Relaxed structures from a DFT study of a Si dangling bond (backed by two Si and one O) near the interface of HfO2/SiO2 on Si(001)

They can include metastable forms and reference structures, such as a clean host or a free molecule. Learned potentials proposed many of the starting structures, and made any amorphous part.

A reaction's end (H4Hf33O130Si122), relaxed in r2SCAN:
289
Lattice="10.8885 0 0 0 10.8885 0 1.0762 -0.3654 37.9438" pbc="T T T"
O 2.853 2.756 0.141
Si 4.03 3.879 0.263
Si 1.914 7.059 0.327
O 8.158 8.224 0.272
Si 9.416 9.262 0.268
Si 1.621 1.716 0.416
Si 7.52 1.855 0.546
Si 7.152 6.957 0.469
Si 9.197 3.628 0.583
Si 5.3 8.066 1.411
Si 2.894 -0.01 1.505
Si 0.187 8.136 1.543
Si 5.668 2.802 1.635
Si 8.568 0.119 1.688
Si 3.026 5.517 1.678
Si 0.128 2.809 1.818
Si 8.298 5.414 1.791
H 6.249 9.218 2.017
Si 4.245 1.375 2.913
Si 1.534 9.565 2.93
Si 1.572 4.2 3.044
Si 9.764 6.803 3.003
Si 6.918 4.121 3.143
Si 4.326 6.833 3.131
Si 9.829 1.373 3.202
Si 7.207 9.789 3.175
Si 2.933 2.756 4.338
Si 5.598 0.097 4.396
Si 8.348 2.744 4.436
Si 0.217 5.511 4.433
Si 2.887 8.23 4.357
Si 8.403 8.162 4.385
Si 0.274 -0.035 4.461
Si 5.637 5.484 4.517
Si 4.273 9.561 5.75
Si 1.609 1.397 5.765
Si 6.981 1.409 5.79
Si 4.24 4.101 5.785
Si 9.734 4.12 5.773
Si 1.564 6.879 5.77
Si 7.03 6.855 5.808
Si 9.737 9.54 5.784
Si 2.95 0.048 7.148
Si 8.354 0.024 7.111
Si 0.213 2.746 7.12
Si 5.627 2.767 7.141
Si 2.902 5.497 7.12
Si 5.645 8.217 7.138
Si 8.389 5.479 7.159
Si 11.088 8.188 7.154
Si 4.311 1.404 8.521
Si 9.714 1.386 8.472
Si 1.556 4.138 8.483
Si 6.995 4.114 8.499
Si 4.282 6.83 8.489
Si 9.739 6.837 8.533
Si 1.566 9.557 8.491
Si 7.019 9.571 8.501
Si 11.051 0.003 9.828
Si 8.342 2.731 9.849
Si 2.949 2.809 9.833
Si 5.687 0.048 9.869
Si 5.642 5.473 9.863
Si 11.091 5.466 9.879
Si 2.941 8.204 9.854
Si 8.36 8.202 9.878
Si 1.557 1.404 11.073
Si 9.678 4.107 11.196
Si 1.577 6.842 11.217
Si 6.983 6.84 11.227
Si 4.347 9.557 11.2
Si 7.022 1.381 11.288
Si 4.311 4.127 11.274
Si 9.7 9.559 11.268
Si 2.96 0.107 12.405
Si 11.055 2.678 12.435
Si 2.957 5.535 12.607
Si 8.333 5.481 12.58
Si 5.673 8.204 12.637
Si 11.102 8.193 12.582
Si 8.323 -0.017 12.7
Si 5.671 2.749 12.661
Si 1.524 4.06 13.717
Si 1.663 9.626 13.75
Si 4.274 1.33 13.936
Si 9.782 1.344 13.931
Si 9.727 6.834 13.94
Si 7.008 4.138 14.036
Si 4.248 6.936 14.053
Si 6.997 9.502 14.164
Si 2.618 2.534 15.073
Si 10.933 5.2 15.082
Si 0.552 0.2 15.172
Si 8.724 2.983 15.197
Si 3.272 8.789 15.227
Si 5.087 10.419 15.249
Si 5.842 5.781 15.32
Si 8.235 7.863 15.47
O 1.562 1.407 15.618
O 9.839 4.1 15.687
O 7.05 6.784 15.772
H 0.836 5.826 16.163
O 3.05 3.349 16.411
O 8.173 2.197 16.521
O 11.191 10.261 16.571
H 5.359 -0.036 16.65
O 5.104 5.423 16.728
O 2.479 8.661 16.69
O 8.904 8.113 16.958
Si 1.276 9.373 17.543
O 6.463 3.557 17.889
Si 7.85 2.728 18.017
Si 2.582 3.396 17.961
O 10.023 5.926 17.989
O 1.057 3.989 18.078
Si 5.305 4.66 18.13
Si 9.779 7.516 18.2
O 11.217 8.258 18.232
O 9.213 3.486 18.506
O 2.675 1.91 18.567
O 3.817 4.226 18.643
Si 10.492 4.508 18.65
O 1.962 10.273 18.698
O 7.439 1.515 18.978
O 5.946 5.581 19.298
Si 2.068 0.775 19.528
O 8.997 7.75 19.631
O 0.567 1.294 19.895
O 6.666 10.079 19.987
O 10.72 4.76 20.22
Si 7.532 0.554 20.261
O 9.13 0.268 20.434
Si 6.388 5.195 20.811
O 2.937 0.594 20.874
Si 10.389 1.043 21.058
O 7.831 4.535 21.08
Si 9.196 7.999 21.227
Hf 5.999 8.808 21.319
O 5.285 4.161 21.438
O 6.386 6.668 21.513
O 10.37 8.959 21.584
O 7.08 1.214 21.655
O 3.253 5.762 21.663
Hf 9.718 4.472 21.832
O 10.031 2.426 21.902
O 4.147 8.235 21.878
O 9.321 6.588 22.079
O 7.859 8.581 22.059
O 2.853 3.147 22.17
Si 3.89 4.371 22.194
O 1.55 7.7 22.151
O 11.04 0.285 22.337
Si 3.014 7.19 22.37
O 5.388 10.285 22.581
Hf 3.153 1.038 22.79
O 11.295 4.818 23.146
Hf 0.693 9.237 23.125
Hf 7.584 6.643 23.337
O 2.585 9.96 23.287
Hf 6.58 0.851 23.543
O 4.905 1.962 23.59
O 1.592 1.814 23.733
O 6.473 5.013 23.818
O 3.841 4.608 23.851
O 8.862 4.868 23.95
Hf 10.436 1.541 23.961
O 8.411 1.984 24.009
O 3.348 7.213 24.045
O 5.881 7.621 24.04
Hf 4.437 9.199 24.131
Hf 1.848 3.829 24.174
Hf 10.432 6.034 24.736
O 11.464 7.83 24.66
O 10.638 10.602 24.734
O 8.733 7.454 24.791
O 6.224 10.146 24.894
Hf 7.504 3.609 25.013
Hf 5.043 5.926 24.984
O 3.72 0.333 25.06
O 11.002 3.074 25.258
O 6.584 1.671 25.55
O 1.382 5.481 25.466
Hf 4.545 2.196 25.728
O 2.72 3.009 25.897
O 5.589 4.011 25.927
Hf 2.158 7.316 26.01
O 3.719 8.771 26.033
O 6.704 6.267 26.323
O 3.761 6.023 26.505
O 8.606 9.766 26.524
O 9.792 5.99 26.609
Hf 6.821 -0.253 26.762
O 1.46 0.771 26.848
Hf 8.3 7.582 26.788
Hf 10.525 10.416 26.791
O 7.999 3.753 26.905
O 1.283 9.116 26.87
Hf 3.023 10.469 26.912
O 9.928 1.449 27.031
Hf 0.941 2.71 27.156
O 4.697 0.88 27.355
O 6.5 8.808 27.561
Hf 6.512 4.909 27.892
O 9.975 7.939 28.022
O 1.946 6.898 28.069
O 7.272 1.124 28.192
O 10.393 3.907 28.2
O 2.245 3.785 28.314
Hf 8.88 2.489 28.377
O 4.908 3.655 28.448
Hf 3.38 5.467 28.489
O 8.025 6.166 28.549
Hf 9.957 5.848 28.752
O 5.227 6.38 28.846
O 2.775 9.712 28.872
O 10.624 10.328 28.873
Hf 0.836 8.506 28.979
Hf 5.602 1.869 29.204
O 0.93 1.859 29.346
O 7.302 3.461 29.402
Hf 5.77 8.319 29.396
O 5.414 10.473 29.662
O 3.732 1.493 29.895
O 11.072 6.929 30.113
Hf 2.365 2.961 30.193
O 9.283 1.873 30.27
O 2.912 5.106 30.374
O 7.385 8.193 30.375
Hf 3.611 10.35 30.528
Hf 10.904 0.482 30.587
O 9.54 4.659 30.728
O 4.41 8.459 30.897
O 0.921 9.352 30.887
O 5.855 2.488 31.234
Hf 7.933 3.229 31.393
O 1.946 0.843 31.608
O 1.062 3.682 31.639
Si 10.582 4.493 31.943
Si 7.713 8.389 31.945
O 3.507 3.369 32.061
O 7.074 4.914 32.067
Hf 11.168 7.858 32.141
O 9.175 7.827 32.205
O 9.882 0.082 32.274
O 2.397 7.203 32.261
O 7.465 9.935 32.322
Si 4.833 2.584 32.507
Hf 2.519 5.175 32.451
O 7.806 1.691 32.624
O 11.235 5.803 32.612
O 3.209 9.821 32.706
O 6.503 7.572 32.759
Si 8.411 0.233 32.925
O 4.26 1.1 32.876
O 4.723 5.927 32.939
Si 2.747 0.46 32.997
O 9.767 3.564 33.038
Hf 4.056 7.94 32.975
Si 6.373 5.919 33.086
O 5.441 3.302 33.839
O 11.192 8.712 33.934
O 1.93 0.759 34.321
O 2.415 5.161 34.411
O 8.274 0.06 34.549
O 7.186 5.808 34.499
Si 9.992 3.418 34.701
O 3.403 7.563 34.817
O 11.509 2.86 35.059
O 8.787 2.51 35.241
O 9.662 4.905 35.228
O 9.248 7.451 35.235
O 3.491 2.522 35.324
Si 1.96 1.941 35.444
Si 5.116 2.789 35.369
Si 8.498 6.031 35.443
Si 2.418 6.407 35.438
Si 10.743 8.121 35.357
O 6.209 1.574 35.525
Si 7.817 1.237 35.556
O 11.807 6.961 35.726
O 5.434 3.813 36.602
O 10.768 9.184 36.617
O 1.865 1.266 36.913
O 2.809 5.812 36.907
O 7.919 5.929 36.955
O 8.184 0.799 37.06
H 10.747 3.701 37.198
O 3.817 7.991 37.77
Si 5.098 9.093 37.818

A reaction's end (H4Hf33O130Si122), relaxed in HSE06:
289
Lattice="10.8885 0 0 0 10.8885 0 1.0762 -0.3654 37.9438" pbc="T T T"
O 2.879 2.457 0.201
O 8.373 8.057 0.245
Si 4.27 9.354 0.165
Si 1.416 1.735 0.253
Si 3.981 3.68 0.327
Si 9.498 9.225 0.291
H 1.669 0.272 0.358
Si 2.051 7.01 0.368
Si 7.209 6.96 0.532
Si 7.541 1.767 0.565
Si 9.201 3.549 0.63
Si 0.298 8.101 1.554
Si 5.708 2.712 1.679
Si 3.031 5.372 1.704
Si 8.499 10.861 1.715
Si 8.326 5.351 1.816
Si 5.636 8.19 1.775
Si 0.119 2.719 1.882
Si 3.418 10.425 2.012
Si 9.831 6.747 3.007
Si 4.401 1.34 3.096
Si 1.592 4.096 3.087
Si 4.377 6.72 3.111
Si 1.575 9.442 3.056
Si 7.078 9.519 3.072
Si 9.807 1.229 3.198
Si 6.96 4.05 3.174
Si 2.96 2.683 4.406
Si 2.963 8.082 4.422
Si 8.456 8.115 4.381
Si 5.735 -0.038 4.473
Si 8.388 2.649 4.452
Si 0.25 5.432 4.454
Si 5.675 5.407 4.543
Si 0.298 10.79 4.506
Si 1.644 1.316 5.809
Si 7.061 1.318 5.845
Si 4.293 4.024 5.823
Si 9.77 4.035 5.786
Si 1.605 6.766 5.818
Si 7.096 6.783 5.805
Si 9.785 9.443 5.811
Si 4.332 9.469 5.782
Si 0.253 2.677 7.146
Si 8.432 -0.06 7.151
Si 2.994 -0.044 7.168
Si 5.679 2.678 7.162
Si 2.954 5.406 7.163
Si 8.428 5.397 7.168
Si 0.249 8.103 7.179
Si 5.71 8.13 7.156
Si 4.352 1.323 8.534
Si 9.772 1.312 8.504
Si 7.039 4.037 8.511
Si 1.6 4.057 8.512
Si 4.337 6.755 8.509
Si 9.779 6.755 8.545
Si 1.613 9.475 8.511
Si 7.072 9.494 8.518
Si 11.108 -0.072 9.847
Si 2.994 2.729 9.85
Si 5.735 -0.025 9.876
Si 8.387 2.66 9.861
Si 5.689 5.396 9.875
Si 11.135 5.394 9.892
Si 2.994 8.132 9.866
Si 8.408 8.126 9.889
Si 1.605 1.329 11.09
Si 9.719 4.04 11.202
Si 1.622 6.775 11.221
Si 7.025 6.771 11.231
Si 4.392 9.492 11.205
Si 7.063 1.313 11.293
Si 4.355 4.056 11.28
Si 9.746 9.489 11.274
Si 3.012 0.042 12.415
Si 11.094 2.61 12.433
Si 8.376 5.42 12.578
Si 3.003 5.474 12.605
Si 5.716 8.14 12.633
Si 11.149 8.128 12.583
Si 8.366 -0.084 12.697
Si 5.714 2.684 12.664
Si 1.561 4.002 13.701
Si 1.705 9.565 13.75
Si 4.317 1.273 13.944
Si 9.815 1.285 13.928
Si 9.765 6.777 13.932
Si 7.044 4.086 14.027
Si 4.286 6.887 14.047
Si 7.035 9.439 14.15
Si 2.652 2.485 15.062
Si 10.968 5.141 15.063
Si 0.592 0.149 15.157
Si 8.755 2.933 15.183
Si 3.314 8.741 15.227
Si 5.133 10.358 15.241
Si 5.883 5.737 15.306
Si 8.271 7.813 15.456
O 1.599 1.356 15.592
O 9.875 4.043 15.659
O 7.096 6.729 15.761
H 0.867 5.76 16.15
O 3.053 3.314 16.398
O 8.197 2.17 16.515
H 5.418 -0.11 16.642
O 11.236 10.222 16.559
O 5.127 5.394 16.707
O 2.531 8.639 16.698
O 8.939 8.088 16.938
Si 1.319 9.347 17.537
Si 2.594 3.377 17.947
O 6.492 3.552 17.872
Si 7.872 2.719 18
O 10.052 5.916 17.979
O 1.079 3.984 18.083
Si 5.323 4.639 18.111
Si 9.813 7.504 18.185
O 11.255 8.233 18.218
O 9.231 3.481 18.486
O 2.67 1.895 18.557
O 3.838 4.197 18.617
Si 10.51 4.5 18.64
O 1.981 10.256 18.699
O 7.452 1.52 18.969
O 5.945 5.565 19.284
Si 2.065 0.764 19.519
O 9.034 7.757 19.613
O 11.448 1.271 19.879
O 6.655 10.096 19.973
O 10.711 4.751 20.211
Si 7.525 0.563 20.253
O 9.12 0.277 20.44
Si 6.367 5.208 20.806
O 2.925 0.614 20.87
Si 10.383 1.052 21.047
O 7.807 4.559 21.096
Si 9.195 8.008 21.21
Hf 5.982 8.824 21.3
O 5.259 4.19 21.44
O 6.355 6.686 21.492
O 7.068 1.226 21.641
O 10.347 8.975 21.604
O 3.233 5.797 21.669
Hf 9.702 4.49 21.82
O 10.024 2.438 21.884
O 4.132 8.266 21.866
O 7.845 8.576 22.02
O 9.311 6.6 22.062
O 2.832 3.186 22.174
Si 3.868 4.406 22.197
O 1.54 7.739 22.152
O 11.035 0.309 22.332
Si 3.002 7.228 22.367
O 5.403 10.291 22.579
Hf 3.121 1.075 22.781
O 11.26 4.839 23.146
Hf 0.684 9.272 23.125
Hf 7.565 6.669 23.312
O 2.58 9.994 23.283
Hf 6.564 0.883 23.528
O 4.879 1.977 23.57
O 1.567 1.858 23.721
O 3.821 4.64 23.85
O 6.452 5.051 23.822
Hf 10.42 1.582 23.942
O 8.837 4.904 23.941
O 8.389 2.027 23.998
O 3.336 7.252 24.04
O 5.865 7.651 24.026
Hf 4.428 9.233 24.125
Hf 1.824 3.869 24.176
O 10.616 -0.236 24.729
Hf 10.406 6.075 24.722
O 11.444 7.871 24.659
O 8.707 7.482 24.77
O 6.196 10.197 24.901
Hf 7.482 3.65 25.009
Hf 5.023 5.963 24.982
O 3.691 0.379 25.06
O 10.984 3.103 25.253
O 6.558 1.721 25.527
O 1.356 5.527 25.451
Hf 4.52 2.236 25.702
O 2.695 3.049 25.892
O 5.567 4.054 25.926
Hf 2.136 7.359 26.008
O 3.688 8.818 26.022
O 6.671 6.323 26.32
O 3.736 6.07 26.503
O 8.585 9.814 26.515
O 9.765 6.046 26.595
Hf 6.804 -0.196 26.76
O 1.434 0.816 26.847
Hf 8.281 7.628 26.771
Hf 10.505 10.473 26.783
O 7.964 3.806 26.905
O 1.262 9.166 26.868
Hf 2.998 10.517 26.902
O 9.905 1.5 27.046
Hf 0.916 2.755 27.158
O 4.672 0.946 27.342
O 6.484 8.872 27.565
Hf 6.489 4.971 27.886
O 9.957 7.984 28.01
O 1.923 6.946 28.063
O 7.24 1.192 28.184
O 10.368 3.965 28.186
O 2.22 3.832 28.317
Hf 8.852 2.554 28.377
O 4.887 3.733 28.457
Hf 3.359 5.512 28.487
O 8.003 6.229 28.527
Hf 9.935 5.909 28.738
O 5.194 6.447 28.843
O 2.754 9.767 28.868
O 10.599 10.374 28.862
Hf 11.701 8.558 28.971
Hf 5.574 1.94 29.197
O 0.899 1.916 29.336
O 7.271 3.519 29.404
Hf 5.743 8.382 29.39
O 5.384 10.537 29.645
O 3.711 1.565 29.891
O 11.044 6.99 30.106
Hf 2.326 3.016 30.198
O 9.253 1.937 30.265
O 2.878 5.146 30.373
O 7.352 8.248 30.374
Hf 3.59 10.421 30.515
Hf 10.867 0.537 30.566
O 9.506 4.733 30.699
O 4.391 8.54 30.901
O 0.878 9.41 30.877
O 5.819 2.569 31.241
Hf 7.896 3.301 31.401
O 1.92 0.904 31.572
O 1.011 3.743 31.636
Si 10.538 4.572 31.918
Si 7.686 8.453 31.938
O 3.463 3.431 32.078
O 7.051 4.98 32.112
Hf 11.133 7.926 32.142
O 9.146 7.896 32.199
O 9.857 0.137 32.257
O 2.368 7.267 32.256
O 7.44 10 32.303
Hf 2.474 5.241 32.445
Si 4.795 2.651 32.51
O 7.786 1.745 32.606
O 11.208 5.865 32.598
O 3.166 9.893 32.699
O 6.482 7.645 32.761
Si 8.39 0.291 32.906
O 4.222 1.163 32.858
O 4.701 6.011 32.943
Si 2.707 0.532 32.969
O 9.67 3.684 33.005
Hf 4.023 8.008 32.965
Si 6.346 6.001 33.108
O 5.407 3.341 33.855
O 11.157 8.74 33.95
O 1.858 0.88 34.259
O 2.428 5.249 34.405
O 8.263 0.105 34.527
O 7.117 5.919 34.543
Si 9.904 3.52 34.661
O 3.382 7.667 34.82
O 11.456 3.034 34.91
O 8.759 2.55 35.211
Si 1.875 2.109 35.325
O 3.449 2.57 35.293
O 9.554 4.968 35.255
O 9.222 7.513 35.28
Si 5.081 2.782 35.368
Si 2.424 6.489 35.437
Si 10.732 8.153 35.382
Si 7.802 1.272 35.538
O 6.186 1.572 35.483
Si 8.425 6.121 35.498
O 11.797 6.988 35.724
O 10.815 9.209 36.644
O 5.365 3.7 36.684
O 1.639 1.569 36.812
O 2.859 5.905 36.89
O 8.167 0.837 37.038
O 7.841 6.021 37.008
H 10.735 3.605 37.233
O 4.156 7.837 37.934
